Relaxed crystal structures

MnO (P63/mmc), relaxed in r2SCAN+U:
{"group": "P6_3/mmc", "cell": {"a": 3.121, "c": 26.032}, "sites": [["Mn", "2a", 0, 0, 0], ["Mn", "4f", "2/3", "1/3", 0.0993], ["Mn", "4f", "1/3", "2/3", 0.1986], ["O", "4f", "1/3", "2/3", 0.0496], ["O", "4e", 0, 0, 0.1489], ["O", "2d", "2/3", "1/3", 0.25]]}

MnO (Pca21), relaxed in r2SCAN+U:
{"group": "Pca2_1", "cell": {"a": 5.769, "b": 13.713, "c": 5.481}, "sites": [["Mn", "4a", 0.0753, 0.06, 0.9355], ["Mn", "4a", 0.9238, 0.1932, 0.5541], ["Mn", "4a", 0.0743, 0.3144, 0.0622], ["Mn", "4a", 0.9251, 0.4387, 0.5626], ["O", "4a", 0.0923, 0.061, 0.5534], ["O", "4a", 0.9089, 0.1928, 0.9368], ["O", "4a", 0.0906, 0.3156, 0.4369], ["O", "4a", 0.9104, 0.4382, 0.9379]]}

MnO (Pca21), relaxed in r2SCAN+U:
{"group": "Pca2_1", "cell": {"a": 5.763, "b": 17.132, "c": 5.466}, "sites": [["Mn", "4a", 0.0742, 0.05, 0.9287], ["Mn", "4a", 0.9244, 0.1474, 0.4375], ["Mn", "4a", 0.0757, 0.2536, 0.0541], ["Mn", "4a", 0.9259, 0.3512, 0.5627], ["Mn", "4a", 0.0746, 0.4508, 0.0632], ["O", "4a", 0.0902, 0.0491, 0.5532], ["O", "4a", 0.9092, 0.1476, 0.0534], ["O", "4a", 0.0907, 0.2535, 0.4382], ["O", "4a", 0.9099, 0.352, 0.9383], ["O", "4a", 0.0893, 0.4505, 0.4393]]}

MnO (Pca21), relaxed in r2SCAN+U:
{"group": "Pca2_1", "cell": {"a": 5.776, "b": 10.287, "c": 5.514}, "sites": [["Mn", "4a", 0.0763, 0.0793, 0.9355], ["Mn", "4a", 0.923, 0.2568, 0.557], ["Mn", "4a", 0.0751, 0.4169, 0.0653], ["O", "4a", 0.0927, 0.0808, 0.5559], ["O", "4a", 0.9085, 0.256, 0.9374], ["O", "4a", 0.091, 0.419, 0.4379]]}

MnO (Pca21), relaxed in HSE06:
{"group": "Pca2_1", "cell": {"a": 5.75, "b": 10.252, "c": 5.521}, "sites": [["Mn", "4a", 0.0764, 0.0789, 0.9355], ["Mn", "4a", 0.9228, 0.257, 0.5624], ["Mn", "4a", 0.0748, 0.4168, 0.0692], ["O", "4a", 0.0927, 0.0808, 0.558], ["O", "4a", 0.9085, 0.2557, 0.9409], ["O", "4a", 0.0907, 0.4188, 0.441]]}
